Relaxed point defects in BaNd2Ir2H12Te (P-3m1)

Each is one defect in a periodic cell, named by the atoms that it adds and removes. Nearby atoms may have rearranged, and its site needn't be the most stable one. Unless it was free, the lattice is the bulk crystal's, which may come from another functional.

Ca in place of one Nd atom (Ba4CaH48Ir8Nd7Te4, charge -1), loosely relaxed in r2SCAN:
72
Lattice="9.5049 0 0 4.7525 8.2315 0 0 0 11.8344" pbc="T T T"
Ba 4.751 0.002 0.025
Ba 9.508 0.012 0.032
Ba 7.139 4.113 0.028
Ba 11.865 4.106 0.037
H 8.122 1.936 1.093
H 3.41 1.953 1.084
H 5.767 6.064 1.085
H 10.52 6.075 1.069
H 5.825 2.036 1.542
H 10.631 2.014 1.547
H 4.675 4.051 1.516
H 9.428 4.077 1.523
H 8.203 6.15 1.546
H 12.977 6.143 1.538
H 7.053 8.148 1.522
H 11.796 8.144 1.515
Ir 2.463 1.386 2.31
Ir 7.166 1.383 2.308
Ir 4.815 5.513 2.306
Ir 9.566 5.536 2.303
H 3.82 0.713 3.012
H 8.532 0.739 2.993
H 2.551 2.876 3.03
H 7.312 2.862 3.042
H 6.177 4.845 2.988
H 10.917 4.856 2.98
H 4.927 7.011 3.024
H 9.678 7.032 3.04
H 6.239 0.838 3.591
H 1.495 0.866 3.562
H 3.875 4.963 3.577
H 8.653 4.955 3.57
Ca 9.626 2.793 3.742
Nd 4.872 2.79 3.758
Nd 7.264 6.918 3.764
Nd 11.998 6.91 3.761
Te 4.759 0.007 5.928
Te 2.382 4.119 5.927
Te 7.071 4.15 5.933
Te 4.762 8.187 5.94
Nd 2.246 1.315 8.038
Nd 6.999 1.311 8.049
Nd 4.621 5.429 8.024
Nd 9.374 5.432 8.04
H 10.38 3.266 8.23
H 8.009 7.384 8.246
H 5.635 3.266 8.253
H 12.76 7.383 8.252
H 4.573 1.21 8.808
H 9.328 1.215 8.797
H 3.324 3.382 8.844
H 8.073 3.386 8.83
H 6.952 5.335 8.818
H 11.7 5.334 8.814
H 10.446 7.503 8.844
H 5.703 7.503 8.851
Ir 4.688 2.712 9.519
Ir 9.44 2.718 9.504
Ir 7.07 6.837 9.523
Ir 11.814 6.836 9.521
H 2.461 0.074 10.304
H 7.208 0.069 10.309
H 1.281 2.095 10.271
H 6.036 2.089 10.287
H 4.831 4.174 10.308
H 9.586 4.181 10.292
H 3.652 6.21 10.289
H 8.419 6.209 10.285
H 3.738 2.171 10.746
H 8.496 2.173 10.734
H 10.871 6.287 10.75
H 6.127 6.294 10.752

Ca in place of one Nd atom (Ba4CaH48Ir8Nd7Te4, charge +1), loosely relaxed in r2SCAN:
72
Lattice="9.5049 0 0 4.7525 8.2315 0 0 0 11.8344" pbc="T T T"
Ba 7.107 4.105 0.03
H 2.054 1.74 0.792
H 9.469 4.387 1.004
H 4.714 4.081 1.264
H 5.889 6.157 1.368
H 10.687 6.331 1.374
H 8.241 6.351 1.418
H 13.041 6.159 1.472
H 6.395 1.775 1.553
H 7.229 8.04 1.65
H 3.88 1.777 1.772
H 12.274 8.119 1.928
H 8.582 1.962 1.976
H 0.786 1.303 2.212
Ir 9.474 5.536 2.182
Ir 2.395 1.319 2.342
Ir 4.757 5.383 2.298
Ir 7.294 1.299 2.788
H 10.74 4.655 2.804
H 2.305 2.88 2.898
H 8.252 4.684 2.915
H 6.031 4.601 3.025
H 3.574 4.619 3.179
H 4.761 6.684 3.336
H 9.49 6.717 3.355
H 5.947 0.617 3.496
H 7.134 2.784 3.501
H 3.368 0.802 3.56
H 1.457 0.898 3.6
Nd 11.841 6.617 3.747
Nd 7.141 6.687 3.699
Ca 9.568 3.065 3.924
Nd 4.807 2.746 3.976
Te 8.74 0.508 5.323
Te 2.395 4.131 5.949
Te 6.938 4.381 5.983
Te 9.236 8.224 5.963
Nd 6.98 1.352 8.008
Nd 2.319 1.387 8.102
Nd 4.639 5.404 8.129
Nd 9.344 5.488 8.053
H 10.453 3.365 8.321
H 12.858 7.468 8.293
H 5.734 3.332 8.441
H 8.161 7.511 8.506
H 9.359 1.291 8.588
H 5.787 7.537 8.605
H 8.096 3.422 8.664
H 11.714 5.412 8.67
H 10.495 7.552 8.662
H 4.618 1.255 8.817
H 3.345 3.44 8.825
H 7.001 5.405 8.755
Ir 9.395 2.732 9.439
Ir 11.789 6.874 9.447
Ir 7.024 6.869 9.529
Ir 4.659 2.739 9.57
H 7.129 0.084 10.289
H 10.674 2.097 10.302
H 9.467 4.14 10.321
H 13.07 6.226 10.301
H 2.314 0.07 10.393
H 5.95 2.096 10.399
H 4.767 4.175 10.402
H 8.322 2.097 10.532
H 8.24 6.218 10.453
H 10.72 6.258 10.537
H 5.899 6.22 10.558
H 3.613 2.146 10.697
Ba 4.748 0.003 11.781
Ba 9.439 0.001 11.804
Ba 11.853 4.205 11.794
